Relaxed structures: P-3m1 BaMg2As2(10-11) on I-42m Cu2CdSiTe4(001)

4 cells of BaMg2As2(10-11) on 4 of Cu2CdSiTe4(001), with [1-210] along [110]; the film is strained by +0.1% and −3.2% in the plane and +0.7% along its normal. The learned potential PET-MAD placed the film on the substrate, for up to three pairs of terminations. DFT then relaxed up to 6 Å on each side of the interface, with the rest of the substrate held and the rest of the film rigid, and the same atoms of each slab alone.

The interface (56 As, 28 Ba, 16 Cd, 32 Cu, 56 Mg, 16 Si and 64 Te atoms), relaxed in r2SCAN+rVV10:
268
Lattice="6.1193 6.1193 0 -12.2386 12.2386 0 0 0 60.48" pbc="T T F"
Te -1.181 1.543 7.274
Te 1.202 4.6 7.27
Cu -3.065 6.152 7.266
Cu 3.054 6.151 7.266
Te -7.3 7.663 7.274
Te -1.181 7.663 7.274
Te -4.917 10.719 7.27
Te 1.202 10.719 7.27
Cu -9.184 12.271 7.266
Cu -3.065 12.271 7.266
Te -7.3 13.782 7.274
Te -4.917 16.838 7.27
Cd 3.054 3.055 8.81
Cd -3.066 9.174 8.81
Cd 3.054 9.174 8.81
Cd -3.066 15.294 8.81
Si -0.002 0.001 8.906
Si -6.122 6.121 8.906
Si -0.002 6.121 8.906
Si -6.122 12.24 8.906
Te -1.428 4.713 10.474
Te 4.691 4.713 10.474
Te -4.696 7.525 10.479
Te 1.423 7.525 10.479
Te -7.547 10.832 10.474
Te -1.428 10.832 10.474
Te -10.816 13.644 10.479
Te -4.696 13.644 10.479
Cu 0 3.06 11.828
Cu -3.06 6.119 11.828
Cu 3.06 6.119 11.828
Cu -6.119 9.179 11.828
Cu 0 9.179 11.828
Cu -9.179 12.239 11.828
Cu -3.06 12.239 11.828
Cu -6.119 15.298 11.828
Te -1.655 1.655 13.184
Te -4.465 4.465 13.184
Te 1.655 4.465 13.184
Te -7.774 7.774 13.184
Te -1.655 7.774 13.184
Te -10.584 10.584 13.184
Te -4.465 10.584 13.184
Te -7.774 13.893 13.184
Cd 0 0 14.775
Si -3.06 3.06 14.775
Si 3.06 3.06 14.775
Cd -6.119 6.119 14.775
Cd 0 6.119 14.775
Si -9.179 9.179 14.775
Si -3.06 9.179 14.775
Cd -6.119 12.239 14.775
Te 1.655 1.655 16.366
Te -1.655 4.465 16.366
Te 4.465 4.465 16.366
Te -4.465 7.774 16.366
Te 1.655 7.774 16.366
Te -7.774 10.584 16.366
Te -1.655 10.584 16.366
Te -4.465 13.893 16.366
Cu 0 3.06 17.722
Cu -3.06 6.119 17.722
Cu 3.06 6.119 17.722
Cu -6.119 9.179 17.722
Cu 0 9.179 17.722
Cu -9.179 12.239 17.722
Cu -3.06 12.239 17.722
Cu -6.119 15.298 17.722
Te -1.405 1.405 19.078
Te -4.714 4.714 19.078
Te 1.405 4.714 19.078
Te -7.524 7.524 19.078
Te -1.405 7.524 19.078
Te -10.834 10.834 19.078
Te -4.714 10.834 19.078
Te -7.524 13.643 19.078
Si 0 0 20.669
Cd -3.06 3.06 20.669
Cd 3.06 3.06 20.669
Si -6.119 6.119 20.669
Si 0 6.119 20.669
Cd -9.179 9.179 20.669
Cd -3.06 9.179 20.669
Si -6.119 12.239 20.669
Te 1.405 1.405 22.26
Te -1.405 4.714 22.26
Te 4.714 4.714 22.26
Te -4.714 7.524 22.26
Te 1.405 7.524 22.26
Te -7.524 10.834 22.26
Te -1.405 10.834 22.26
Te -4.714 13.643 22.26
Cu 0 3.06 23.616
Cu -3.06 6.119 23.616
Cu 3.06 6.119 23.616
Cu -6.119 9.179 23.616
Cu 0 9.179 23.616
Cu -9.179 12.239 23.616
Cu -3.06 12.239 23.616
Cu -6.119 15.298 23.616
Te -4.487 4.494 24.944
Te -1.63 1.64 24.968
Te 1.645 4.475 24.981
Te -1.627 7.766 24.965
Te -4.417 10.562 24.968
Te -7.807 13.895 24.963
Te -1.648 13.88 24.974
Te -4.499 16.712 24.96
Si -3.042 3.101 26.503
Cd -6.138 12.194 26.484
Si -3.107 15.269 26.532
Si 2.974 3.001 26.582
Cd -0.013 6.095 26.588
Cd -6.035 6.211 26.603
Si -2.93 9.235 26.586
Cd -6.243 18.222 26.614
Te -1.888 4.675 28.123
Te 1.798 7.729 28.085
Te -7.959 10.693 28.082
Te -4.498 13.806 28.081
Te 1.538 1.599 28.161
Te -4.373 7.887 28.165
Te -1.518 10.616 28.207
Te -7.879 16.571 28.233
Cu -0.388 2.89 29.218
Cu -5.854 9.683 29.194
Cu 0.461 9.461 29.499
Cu -6.395 14.85 29.518
Mg 2.666 8.103 30.82
Mg -8.147 9.712 30.826
Mg -0.388 5.137 30.895
Mg -4.85 12.784 30.87
Ba 2.356 2.428 31.48
As -1.001 2.622 31.495
Ba 5.361 5.493 31.537
As 2.044 5.697 31.514
Ba -5.338 6.993 31.496
As -5.612 10.352 31.453
As -2.455 13.378 31.541
Ba -2.345 10.044 31.555
As 0.93 9.846 31.812
As -2.088 6.804 31.901
As -9.786 11.416 31.93
As -6.629 14.456 31.851
Mg -2.722 4.385 32.709
Mg -7.35 12.009 32.709
Mg 0.338 7.389 32.769
Mg -4.177 15.095 32.797
Mg -0.626 2.293 34.147
Mg 2.38 5.378 34.125
Mg -5.246 9.952 34.134
Mg -2.181 13.029 34.136
As 1.811 2.917 34.908
As 4.853 5.966 34.893
As -5.838 7.501 34.898
As -2.792 10.562 34.902
Ba -2.582 7.289 35.143
Ba 0.464 10.357 35.132
Ba -7.17 14.952 35.135
Ba -10.231 11.893 35.152
As -2.358 3.988 35.328
As -6.931 11.658 35.335
As 0.7 7.084 35.395
As -3.892 14.718 35.406
Mg 0.108 4.604 36.156
Mg 3.168 7.664 36.156
Mg -7.541 9.194 36.156
Mg -4.481 12.253 36.156
Mg 2.113 2.604 37.597
Mg 5.172 5.663 37.597
Mg -5.536 7.193 37.597
Mg -2.477 10.253 37.597
As -3.084 7.799 38.414
As -0.024 10.859 38.414
As -10.733 12.389 38.414
As -7.673 15.448 38.414
Ba -2.865 4.519 38.618
Ba 0.194 7.579 38.618
Ba -7.455 12.168 38.618
Ba -4.395 15.228 38.618
As 0.414 4.3 38.823
As 3.473 7.36 38.823
As -7.235 8.89 38.823
As -4.176 11.949 38.823
Mg -0.195 1.848 39.641
Mg 2.865 4.908 39.641
Mg -4.785 9.497 39.641
Mg -1.725 12.557 39.641
Mg -2.78 7.497 41.083
Mg 0.28 10.556 41.083
Mg -10.429 12.086 41.083
Mg -7.369 15.146 41.083
As -3.387 5.043 41.9
As -0.328 8.103 41.9
As -7.977 12.692 41.9
As -4.917 15.752 41.9
Ba -0.109 4.823 42.104
Ba 2.95 7.882 42.104
Ba -7.758 9.412 42.104
Ba -4.699 12.472 42.104
As 0.11 1.544 42.309
As 3.17 4.604 42.309
As -4.479 9.193 42.309
As -1.42 12.253 42.309
Mg -5.088 6.741 43.127
Mg -2.028 9.801 43.127
Mg -9.677 14.39 43.127
Mg -6.618 17.45 43.127
Mg -3.083 4.74 44.569
Mg -0.024 7.8 44.569
Mg -7.673 12.389 44.569
Mg -4.613 15.449 44.569
As -0.631 5.347 45.385
As 2.428 8.406 45.385
As -8.28 9.936 45.385
As -5.221 12.996 45.385
Ba -0.413 2.066 45.589
Ba 2.647 5.126 45.589
Ba -5.002 9.715 45.589
Ba -1.942 12.775 45.589
As -4.783 6.437 45.794
As -1.723 9.496 45.794
As -9.372 14.086 45.794
As -6.312 17.145 45.794
Mg -2.332 7.044 46.613
Mg 0.728 10.104 46.613
Mg -9.981 11.634 46.613
Mg -6.921 14.693 46.613
Mg -0.327 5.044 48.054
Mg 2.732 8.103 48.054
Mg -7.976 9.633 48.054
Mg -4.917 12.693 48.054
As -0.929 2.586 48.819
As 2.131 5.645 48.819
As -5.518 10.235 48.819
As -2.459 13.294 48.819
Ba 2.357 2.358 49.055
Ba 5.416 5.418 49.055
Ba -5.292 6.948 49.055
Ba -2.233 10.007 49.055
As -2.017 6.732 49.326
As 1.043 9.792 49.326
As -9.666 11.322 49.326
As -6.606 14.381 49.326
Mg -2.608 4.265 50.113
Mg 0.452 7.325 50.113
Mg -7.197 11.914 50.113
Mg -4.138 14.974 50.113
Mg -0.553 2.211 51.429
Mg 2.507 5.27 51.429
Mg -5.143 9.86 51.429
Mg -2.083 12.919 51.429
As 1.867 2.849 52.307
As 4.927 5.909 52.307
As -5.782 7.438 52.307
As -2.723 10.498 52.307
Ba -2.545 7.264 52.643
Ba 0.515 10.324 52.643
Ba -10.194 11.854 52.643
Ba -7.134 14.913 52.643
As -2.294 3.955 52.781
As 0.765 7.014 52.781
As -6.884 11.604 52.781
As -3.824 14.663 52.781
Mg 0.162 4.558 53.232
Mg 3.222 7.617 53.232
Mg -7.487 9.147 53.232
Mg -4.427 12.207 53.232

The strained slab of P-3m1 BaMg2As2(10-11) alone (56 As, 28 Ba and 56 Mg atoms), relaxed in r2SCAN+rVV10:
140
Lattice="6.1193 6.1193 0 -12.2386 12.2386 0 0 0 35.84" pbc="T T F"
Mg -0.397 5.111 6.813
Mg 2.663 8.171 6.813
Mg -8.046 9.701 6.813
Mg -4.987 12.76 6.813
As -0.997 2.651 7.239
As 2.063 5.711 7.239
As -5.587 10.3 7.239
As -2.527 13.36 7.239
Ba 2.3 2.414 7.392
Ba 5.36 5.473 7.392
Ba -5.348 7.003 7.39
Ba -2.29 10.063 7.396
As -2.108 6.821 7.706
As 0.952 9.881 7.706
As -9.757 11.411 7.706
As -6.697 14.47 7.706
Mg -2.743 4.397 8.582
Mg 0.316 7.457 8.582
Mg -7.333 12.046 8.582
Mg -4.273 15.106 8.582
Mg -0.684 2.336 9.911
Mg 2.375 5.396 9.911
Mg -5.274 9.985 9.912
Mg -2.214 13.045 9.912
As 1.781 2.93 10.704
As 4.841 5.99 10.704
As -5.868 7.519 10.704
As -2.808 10.579 10.705
Ba -2.596 7.307 10.967
Ba 0.464 10.367 10.967
Ba -10.245 11.897 10.967
Ba -7.186 14.956 10.967
As -2.367 4.017 11.198
As 0.693 7.077 11.198
As -6.956 11.666 11.198
As -3.897 14.726 11.198
Mg 0.092 4.617 11.973
Mg 3.151 7.677 11.973
Mg -7.557 9.207 11.973
Mg -4.498 12.266 11.973
Mg 2.096 2.616 13.415
Mg 5.156 5.676 13.415
Mg -5.553 7.206 13.415
Mg -2.493 10.265 13.415
As -3.101 7.812 14.231
As -0.041 10.872 14.231
As -10.75 12.402 14.231
As -7.69 15.461 14.231
Ba -2.882 4.532 14.435
Ba 0.178 7.591 14.435
Ba -7.471 12.181 14.435
Ba -4.412 15.241 14.435
As 0.397 4.313 14.64
As 3.457 7.372 14.64
As -7.252 8.902 14.64
As -4.192 11.962 14.64
Mg -0.212 1.861 15.459
Mg 2.848 4.92 15.459
Mg -4.801 9.51 15.459
Mg -1.742 12.569 15.459
Mg -2.797 7.509 16.9
Mg 0.263 10.569 16.9
Mg -10.446 12.099 16.9
Mg -7.386 15.158 16.9
As -3.404 5.056 17.717
As -0.344 8.116 17.717
As -7.993 12.705 17.717
As -4.934 15.765 17.717
Ba -0.126 4.835 17.921
Ba 2.934 7.895 17.921
Ba -7.775 9.425 17.921
Ba -4.715 12.484 17.921
As 0.094 1.557 18.126
As 3.153 4.616 18.126
As -4.496 9.206 18.126
As -1.436 12.265 18.126
Mg -5.105 6.754 18.944
Mg -2.045 9.813 18.944
Mg -9.694 14.403 18.944
Mg -6.634 17.462 18.944
Mg -3.1 4.753 20.386
Mg -0.04 7.813 20.386
Mg -7.69 12.402 20.386
Mg -4.63 15.462 20.386
As -0.648 5.359 21.203
As 2.412 8.419 21.203
As -8.297 9.949 21.203
As -5.237 13.008 21.203
Ba -0.429 2.079 21.407
Ba 2.63 5.139 21.407
Ba -5.019 9.728 21.407
Ba -1.959 12.788 21.407
As -4.799 6.449 21.611
As -1.74 9.509 21.611
As -9.389 14.099 21.611
As -6.329 17.158 21.611
Mg -2.348 7.057 22.43
Mg 0.711 10.117 22.43
Mg -9.997 11.646 22.43
Mg -6.938 14.706 22.43
Mg -0.344 5.056 23.872
Mg 2.716 8.116 23.872
Mg -7.993 9.646 23.872
Mg -4.933 12.706 23.872
As -0.946 2.598 24.636
As 2.114 5.658 24.636
As -5.535 10.248 24.636
As -2.475 13.307 24.636
Ba 2.34 2.371 24.873
Ba 5.4 5.431 24.873
Ba -5.309 6.96 24.873
Ba -2.249 10.02 24.873
As -2.033 6.745 25.143
As 1.026 9.805 25.143
As -9.682 11.335 25.143
As -6.623 14.394 25.143
Mg -2.625 4.278 25.93
Mg 0.435 7.337 25.93
Mg -7.214 11.927 25.93
Mg -4.154 14.986 25.93
Mg -0.57 2.223 27.246
Mg 2.49 5.283 27.246
Mg -5.159 9.873 27.246
Mg -2.1 12.932 27.246
As 1.85 2.862 28.124
As 4.91 5.921 28.124
As -5.799 7.451 28.124
As -2.739 10.511 28.124
Ba -2.562 7.277 28.461
Ba 0.498 10.337 28.461
Ba -10.211 11.867 28.461
Ba -7.151 14.926 28.461
As -2.311 3.967 28.599
As 0.749 7.027 28.599
As -6.9 11.616 28.599
As -3.841 14.676 28.599
Mg 0.146 4.57 29.049
Mg 3.205 7.63 29.049
Mg -7.503 9.16 29.049
Mg -4.444 12.219 29.049
